Crystal record: CrGa12 (Im-3)

This crystal was modelled from CrAl12 (Im-3; itself a constructed crystal) by replacing Al by Ga.

How was it computed?
The geometry is from PBEsol (420 eV cutoff) under symmetry constraints. Values from the hybrid HSE06, the machine-learned potential SevenNet-l3i5 and the hybrid HSE12s follow a separate relaxation.

Computing times, on virtual CPUs of a shared AMD EPYC server
Method | k-points | One run
PBEsol | 6×6×6 | 32 s on 1 CPU
r2SCAN | 6×6×6 | 31 s on 1 CPU
HSE06 | 6×6×6 | 72 s on 8 CPUs
HSE12s | 6×6×6 | 80 s on 8 CPUs
SevenNet-l3i5 | n/a | under 1 s on 1 CPU
PBEsol+DMFT (w2dynamics) | 6×6×6 | not given
One run is the wall time to compute the 13-atom cell from scratch, at fixed geometry with those k-points, plus any analysis of its bands, orbitals and charges, which differs between methods. DMFT's k-points and times are for primitive cells, which can have fewer atoms, and one run covers its bands and all the iterations of its loop.

PBEsol: This metal's shear constants change too much with the k-mesh or smearing to give. The properties listed below are for a state with no moment on Cr. HSE06 tends to make a metal's bands too wide and its moments too large, so a GGA is often nearer to measurement. HSE12s tends to make a metal's bands too wide and its moments too large, so a GGA is often nearer to measurement. HSE12s is a refit of the screened hybrid HSE06, with more exact exchange of half the range. The density of states is a broadened average over interpolated bands, and can be 20% or more from the value at the Fermi level itself.

Where are the atoms?
data_CrGa12
_symmetry_space_group_name_H-M 'Im-3'
_symmetry_Int_Tables_number 204
_cell_length_a 7.479
_cell_length_b 7.479
_cell_length_c 7.479
_cell_angle_alpha 90
_cell_angle_beta 90
_cell_angle_gamma 90
loop_
_atom_site_label
_atom_site_fract_x
_atom_site_fract_y
_atom_site_fract_z
Ga1 0 0.3067 0.1871
Cr1 0 0 0

What is known of its stability?
At 0 K, PBEsol finds no imaginary vibration at the zone centre. r2SCAN in a DFT program relaxes the crystal into a higher symmetry, or very nearly so.

What does the calculation predict?
Property | PBEsol | HSE06 | SevenNet-l3i5 | HSE12s
Formation energy (eV/atom) | −0.028 | 0.100 | −0.014 | n/a
Volume per atom (Å³) | 16.09 | 16.42 | 17.56 | 16.45
Bulk modulus (GPa) | 78 | n/a | 57 | n/a
Density of states within 0.4 eV of E_F (states/eV per atom) | 0.40 | 0.29 | n/a | 0.28
Highest phonon at Γ (cm⁻¹) | 204 | n/a | 132 | n/a

It has no band gap in PBEsol, and the states at the Fermi level are mainly Ga p and Cr d. It has none in HSE06 or HSE12s either. Dynamical mean-field theory (PBEsol+DMFT in w2dynamics; U = 4.5 eV and J = 0.7 eV on Cr d) describes the paramagnet at 600 K. Such results depend on U and J. The paramagnet is a Fermi liquid. It has a mass enhancement of 1.2 and no large unscreened d moment.